Relaxed structures from a DFT study of Cu at the Σ9 (114)[1-10] symmetric tilt grain boundary in bcc Mo

They can include metastable forms and reference structures, such as a clean host or a free molecule. Learned potentials proposed many of the starting structures, and made any amorphous part.

A slab (1 Cu and 144 Mo atoms), relaxed in r2SCAN with the first 20 atoms held:
145
Lattice="8.9117 0 0 0 9.4523 0 0 0 38.85" pbc="T T F"
Mo 3.34 0.533 18.124
Mo 7.796 0.533 18.124
Mo 1.112 5.259 18.124
Mo 5.568 5.259 18.124
Mo 3.34 3.082 18.81
Mo 7.796 3.082 18.81
Mo 1.112 7.808 18.81
Mo 5.568 7.808 18.81
Mo 1.112 3.729 20.151
Mo 5.568 3.729 20.151
Mo 3.34 8.455 20.151
Mo 7.796 8.455 20.151
Mo 1.112 1.107 20.379
Mo 5.568 1.107 20.379
Mo 3.34 5.833 20.379
Mo 7.796 5.833 20.379
Mo 3.34 3.213 21.536
Mo 7.796 3.213 21.536
Mo 1.112 7.939 21.536
Mo 5.568 7.939 21.536
Cu 3.339 3.077 5.818
Mo 1.153 1.139 6.471
Mo 5.524 1.138 6.471
Mo 3.339 5.708 6.484
Mo 7.795 5.72 6.502
Mo 1.093 3.545 7.107
Mo 5.585 3.545 7.106
Mo 7.794 8.256 7.136
Mo 3.338 8.241 7.153
Mo 7.794 1.509 7.737
Mo 3.339 1.465 7.792
Mo 1.109 6.218 7.759
Mo 5.567 6.218 7.76
Mo 1.101 8.859 8.446
Mo 5.577 8.859 8.446
Mo 3.339 4.151 8.467
Mo 7.795 4.152 8.48
Mo 1.107 2.078 9.294
Mo 5.572 2.078 9.294
Mo 3.339 6.809 9.264
Mo 7.795 6.809 9.276
Mo 1.107 4.688 10.003
Mo 5.57 4.687 10.003
Mo 3.339 9.404 10.02
Mo 7.794 9.413 9.995
Mo 7.795 2.57 10.746
Mo 1.108 7.304 10.745
Mo 5.57 7.304 10.745
Mo 3.339 2.57 10.752
Mo 1.109 0.458 11.467
Mo 5.569 0.458 11.468
Mo 3.339 5.185 11.475
Mo 7.795 5.188 11.483
Mo 3.34 7.818 12.241
Mo 7.795 7.82 12.242
Mo 1.112 3.092 12.252
Mo 5.567 3.091 12.251
Mo 3.339 0.995 12.964
Mo 7.795 0.995 12.959
Mo 1.111 5.718 12.961
Mo 5.567 5.718 12.961
Mo 3.339 3.631 13.727
Mo 7.795 3.63 13.725
Mo 1.112 8.357 13.723
Mo 5.567 8.357 13.723
Mo 1.112 1.518 14.445
Mo 5.567 1.518 14.445
Mo 3.34 6.246 14.45
Mo 7.795 6.247 14.451
Mo 1.112 4.144 15.205
Mo 5.569 4.144 15.204
Mo 3.34 8.867 15.204
Mo 7.796 8.868 15.203
Mo 3.341 2.021 15.927
Mo 7.796 2.021 15.926
Mo 1.113 6.748 15.925
Mo 5.569 6.748 15.925
Mo 3.341 4.678 16.702
Mo 7.797 4.678 16.703
Mo 1.113 9.403 16.704
Mo 5.569 9.403 16.705
Mo 1.113 2.557 17.423
Mo 5.569 2.558 17.423
Mo 3.341 7.283 17.426
Mo 7.797 7.283 17.426
Mo 3.34 0.647 22.167
Mo 7.796 0.647 22.167
Mo 1.112 5.374 22.167
Mo 5.568 5.374 22.167
Mo 1.113 2.684 22.931
Mo 5.569 2.684 22.931
Mo 3.341 7.41 22.932
Mo 7.796 7.41 22.932
Mo 1.112 0.084 23.63
Mo 5.568 0.084 23.63
Mo 3.34 4.81 23.63
Mo 7.796 4.81 23.63
Mo 3.339 2.155 24.423
Mo 7.795 2.155 24.423
Mo 1.111 6.881 24.423
Mo 5.567 6.881 24.423
Mo 1.111 4.278 25.135
Mo 5.567 4.278 25.135
Mo 3.339 9.005 25.135
Mo 7.794 9.005 25.135
Mo 1.11 1.647 25.885
Mo 5.566 1.647 25.885
Mo 3.338 6.373 25.885
Mo 7.794 6.373 25.885
Mo 3.338 3.757 26.596
Mo 7.794 3.757 26.596
Mo 1.11 8.483 26.596
Mo 5.566 8.483 26.596
Mo 3.338 1.114 27.388
Mo 7.794 1.114 27.388
Mo 1.11 5.84 27.388
Mo 5.566 5.84 27.388
Mo 1.109 3.23 28.105
Mo 5.565 3.23 28.105
Mo 3.337 7.957 28.105
Mo 7.793 7.957 28.105
Mo 1.108 0.618 28.847
Mo 5.564 0.618 28.847
Mo 3.336 5.344 28.847
Mo 7.792 5.344 28.847
Mo 3.337 2.736 29.562
Mo 7.793 2.736 29.562
Mo 1.11 7.463 29.562
Mo 5.565 7.463 29.562
Mo 3.337 0.07 30.401
Mo 7.793 0.07 30.401
Mo 1.109 4.797 30.401
Mo 5.565 4.797 30.401
Mo 1.109 2.156 31.094
Mo 5.565 2.156 31.094
Mo 3.337 6.882 31.094
Mo 7.793 6.882 31.094
Mo 3.336 4.174 31.713
Mo 7.792 4.174 31.713
Mo 1.108 8.9 31.713
Mo 5.564 8.9 31.713
Mo 3.337 1.715 32.356
Mo 7.793 1.715 32.356
Mo 1.109 6.441 32.356
Mo 5.565 6.441 32.356

A slab (1 Cu and 143 Mo atoms), relaxed in r2SCAN with the first 20 atoms held:
144
Lattice="8.9117 0 0 0 9.4523 0 0 0 38.85" pbc="T T F"
Mo 3.34 0.533 18.124
Mo 7.796 0.533 18.124
Mo 1.112 5.259 18.124
Mo 5.568 5.259 18.124
Mo 3.34 3.082 18.81
Mo 7.796 3.082 18.81
Mo 1.112 7.808 18.81
Mo 5.568 7.808 18.81
Mo 1.112 3.729 20.151
Mo 5.568 3.729 20.151
Mo 3.34 8.455 20.151
Mo 7.796 8.455 20.151
Mo 1.112 1.107 20.379
Mo 5.568 1.107 20.379
Mo 3.34 5.833 20.379
Mo 7.796 5.833 20.379
Mo 3.34 3.213 21.536
Mo 7.796 3.213 21.536
Mo 1.112 7.939 21.536
Mo 5.568 7.939 21.536
Mo 5.565 1.075 6.482
Mo 3.341 5.791 6.508
Mo 7.793 5.787 6.508
Cu 1.11 0.972 6.627
Mo 5.566 3.529 7.138
Mo 3.293 8.273 7.146
Mo 7.84 8.273 7.146
Mo 1.109 3.595 7.179
Mo 3.416 1.492 7.785
Mo 7.716 1.491 7.785
Mo 1.11 6.208 7.766
Mo 5.566 6.254 7.758
Mo 3.33 4.152 8.451
Mo 7.803 4.153 8.451
Mo 1.11 8.784 8.516
Mo 5.566 8.848 8.451
Mo 1.11 2.072 9.216
Mo 5.566 2.073 9.284
Mo 3.347 6.799 9.293
Mo 7.787 6.799 9.293
Mo 1.11 4.688 10.017
Mo 5.565 4.678 10.001
Mo 3.341 9.419 10.003
Mo 7.789 9.419 10.002
Mo 3.328 2.571 10.752
Mo 7.805 2.571 10.752
Mo 1.11 7.291 10.755
Mo 5.566 7.294 10.753
Mo 1.11 0.456 11.468
Mo 5.566 0.458 11.471
Mo 3.337 5.181 11.477
Mo 7.796 5.181 11.477
Mo 1.111 3.079 12.227
Mo 5.567 3.086 12.239
Mo 3.336 7.819 12.248
Mo 7.797 7.819 12.247
Mo 3.339 0.992 12.962
Mo 7.794 0.992 12.962
Mo 1.11 5.714 12.973
Mo 5.566 5.72 12.96
Mo 3.341 3.627 13.728
Mo 7.793 3.627 13.729
Mo 1.111 8.351 13.722
Mo 5.567 8.357 13.728
Mo 1.111 1.517 14.447
Mo 5.567 1.514 14.448
Mo 3.34 6.242 14.449
Mo 7.794 6.241 14.449
Mo 1.112 4.139 15.197
Mo 5.568 4.139 15.199
Mo 3.339 8.867 15.207
Mo 7.796 8.867 15.206
Mo 3.34 2.021 15.925
Mo 7.797 2.021 15.925
Mo 1.112 6.746 15.931
Mo 5.568 6.743 15.928
Mo 3.34 4.676 16.706
Mo 7.798 4.676 16.706
Mo 1.113 9.402 16.701
Mo 5.569 9.403 16.703
Mo 1.113 2.555 17.427
Mo 5.569 2.557 17.424
Mo 3.34 7.282 17.423
Mo 7.798 7.282 17.424
Mo 3.34 0.647 22.167
Mo 7.796 0.647 22.167
Mo 1.112 5.373 22.167
Mo 5.568 5.373 22.167
Mo 1.113 2.684 22.931
Mo 5.569 2.684 22.932
Mo 3.341 7.41 22.931
Mo 7.797 7.41 22.931
Mo 1.113 0.084 23.63
Mo 5.568 0.084 23.63
Mo 3.341 4.809 23.63
Mo 7.796 4.809 23.63
Mo 3.339 2.155 24.424
Mo 7.795 2.155 24.424
Mo 1.111 6.881 24.424
Mo 5.567 6.881 24.423
Mo 1.111 4.278 25.135
Mo 5.567 4.278 25.135
Mo 3.339 9.004 25.135
Mo 7.795 9.004 25.135
Mo 1.111 1.646 25.885
Mo 5.567 1.646 25.885
Mo 3.339 6.372 25.885
Mo 7.795 6.372 25.885
Mo 3.339 3.756 26.596
Mo 7.795 3.756 26.596
Mo 1.111 8.482 26.596
Mo 5.567 8.482 26.596
Mo 3.339 1.113 27.388
Mo 7.795 1.113 27.388
Mo 1.111 5.84 27.388
Mo 5.567 5.84 27.388
Mo 1.11 3.229 28.105
Mo 5.566 3.229 28.105
Mo 3.338 7.956 28.105
Mo 7.794 7.956 28.105
Mo 1.109 0.617 28.848
Mo 5.565 0.617 28.848
Mo 3.337 5.343 28.848
Mo 7.793 5.343 28.848
Mo 3.339 2.735 29.562
Mo 7.795 2.735 29.562
Mo 1.111 7.462 29.562
Mo 5.567 7.462 29.562
Mo 3.339 0.069 30.402
Mo 7.794 0.07 30.402
Mo 1.111 4.796 30.402
Mo 5.566 4.796 30.402
Mo 1.11 2.155 31.094
Mo 5.566 2.155 31.094
Mo 3.338 6.881 31.094
Mo 7.794 6.881 31.094
Mo 3.337 4.172 31.713
Mo 7.793 4.172 31.713
Mo 1.109 8.899 31.713
Mo 5.565 8.899 31.713
Mo 3.338 1.714 32.356
Mo 7.794 1.714 32.356
Mo 1.11 6.44 32.356
Mo 5.566 6.44 32.356

A slab (1 Cu and 143 Mo atoms), relaxed in r2SCAN with the first 20 atoms held:
144
Lattice="8.9117 0 0 0 9.4523 0 0 0 38.85" pbc="T T F"
Mo 3.34 0.533 18.124
Mo 7.796 0.533 18.124
Mo 1.112 5.259 18.124
Mo 5.568 5.259 18.124
Mo 3.34 3.082 18.81
Mo 7.796 3.082 18.81
Mo 1.112 7.808 18.81
Mo 5.568 7.808 18.81
Mo 1.112 3.729 20.151
Mo 5.568 3.729 20.151
Mo 3.34 8.455 20.151
Mo 7.796 8.455 20.151
Mo 1.112 1.107 20.379
Mo 5.568 1.107 20.379
Mo 3.34 5.833 20.379
Mo 7.796 5.833 20.379
Mo 3.34 3.213 21.536
Mo 7.796 3.213 21.536
Mo 1.112 7.939 21.536
Mo 5.568 7.939 21.536
Mo 1.112 1.049 6.496
Mo 5.568 1.049 6.496
Mo 3.34 5.775 6.496
Mo 7.795 5.775 6.497
Mo 1.11 3.507 7.136
Mo 5.566 3.507 7.136
Mo 3.338 8.233 7.136
Mo 7.794 8.234 7.136
Mo 3.338 1.495 7.759
Mo 7.794 1.495 7.759
Mo 1.11 6.221 7.759
Mo 5.566 6.221 7.759
Mo 3.339 4.135 8.454
Mo 7.795 4.135 8.454
Mo 1.111 8.861 8.454
Mo 5.567 8.861 8.454
Mo 1.111 2.074 9.287
Mo 5.567 2.074 9.287
Mo 3.339 6.8 9.287
Mo 7.795 6.8 9.287
Mo 1.11 4.681 10.005
Mo 5.566 4.682 10.005
Mo 3.338 9.408 10.005
Mo 7.794 9.408 10.005
Mo 3.339 2.569 10.749
Mo 7.795 2.569 10.749
Mo 1.111 7.295 10.749
Mo 5.567 7.295 10.749
Mo 1.111 0.454 11.473
Mo 5.567 0.454 11.473
Mo 3.339 5.18 11.473
Mo 7.795 5.18 11.473
Mo 1.111 3.088 12.248
Mo 5.567 3.088 12.248
Mo 3.34 7.814 12.248
Mo 7.795 7.814 12.248
Mo 3.339 0.989 12.961
Mo 7.795 0.989 12.961
Mo 1.111 5.715 12.961
Mo 5.567 5.715 12.961
Mo 3.339 3.627 13.724
Mo 7.795 3.627 13.724
Mo 1.111 8.353 13.724
Mo 5.567 8.353 13.724
Mo 1.112 1.516 14.447
Mo 5.568 1.516 14.447
Mo 3.34 6.242 14.447
Mo 7.795 6.242 14.448
Mo 1.113 4.14 15.204
Mo 5.568 4.14 15.204
Mo 3.34 8.866 15.204
Mo 7.796 8.866 15.204
Mo 3.341 2.018 15.926
Mo 7.796 2.018 15.926
Mo 1.113 6.745 15.926
Mo 5.569 6.744 15.926
Mo 3.341 4.675 16.703
Mo 7.797 4.675 16.703
Mo 1.113 9.401 16.703
Mo 5.569 9.401 16.703
Mo 1.113 2.556 17.424
Mo 5.569 2.556 17.424
Mo 3.341 7.282 17.424
Mo 7.797 7.282 17.425
Mo 3.34 0.646 22.169
Mo 7.796 0.651 22.163
Mo 1.114 5.375 22.166
Mo 5.566 5.375 22.166
Mo 1.113 2.686 22.932
Mo 5.569 2.686 22.932
Mo 3.341 7.41 22.937
Mo 7.797 7.412 22.94
Mo 1.113 0.088 23.626
Mo 5.567 0.087 23.627
Mo 3.341 4.81 23.633
Mo 7.797 4.812 23.628
Mo 3.339 2.158 24.422
Mo 7.795 2.158 24.427
Mo 1.113 6.883 24.422
Mo 5.566 6.883 24.421
Mo 1.11 4.284 25.133
Mo 5.569 4.284 25.133
Mo 3.339 9.009 25.138
Mo 7.795 9.006 25.128
Mo 1.111 1.655 25.887
Mo 5.567 1.654 25.887
Mo 3.339 6.377 25.896
Mo 7.795 6.373 25.903
Mo 3.339 3.761 26.611
Mo 7.795 3.763 26.593
Mo 1.111 8.488 26.591
Mo 5.567 8.488 26.592
Mo 3.339 1.12 27.383
Mo 7.795 1.119 27.382
Mo 1.11 5.842 27.387
Mo 5.568 5.843 27.387
Mo 1.108 3.238 28.104
Mo 5.569 3.24 28.104
Mo 3.338 7.96 28.114
Mo 7.795 7.95 28.092
Mo 1.12 0.628 28.849
Mo 5.555 0.628 28.849
Mo 7.793 5.322 28.887
Mo 3.338 5.35 28.862
Mo 7.795 2.728 29.549
Mo 3.338 2.736 29.579
Mo 1.112 7.464 29.559
Mo 5.564 7.464 29.559
Mo 7.795 0.056 30.348
Mo 3.338 0.095 30.405
Mo 1.136 4.838 30.386
Mo 5.541 4.837 30.386
Mo 1.052 2.169 31.088
Mo 5.625 2.168 31.088
Mo 3.338 6.9 31.124
Mo 7.794 6.892 31.087
Mo 3.339 4.14 31.69
Cu 7.795 4.181 31.675
Mo 1.087 8.933 31.721
Mo 5.588 8.934 31.72
Mo 7.796 1.417 32.333
Mo 3.339 1.702 32.345
Mo 1.085 6.43 32.341
Mo 5.591 6.432 32.341
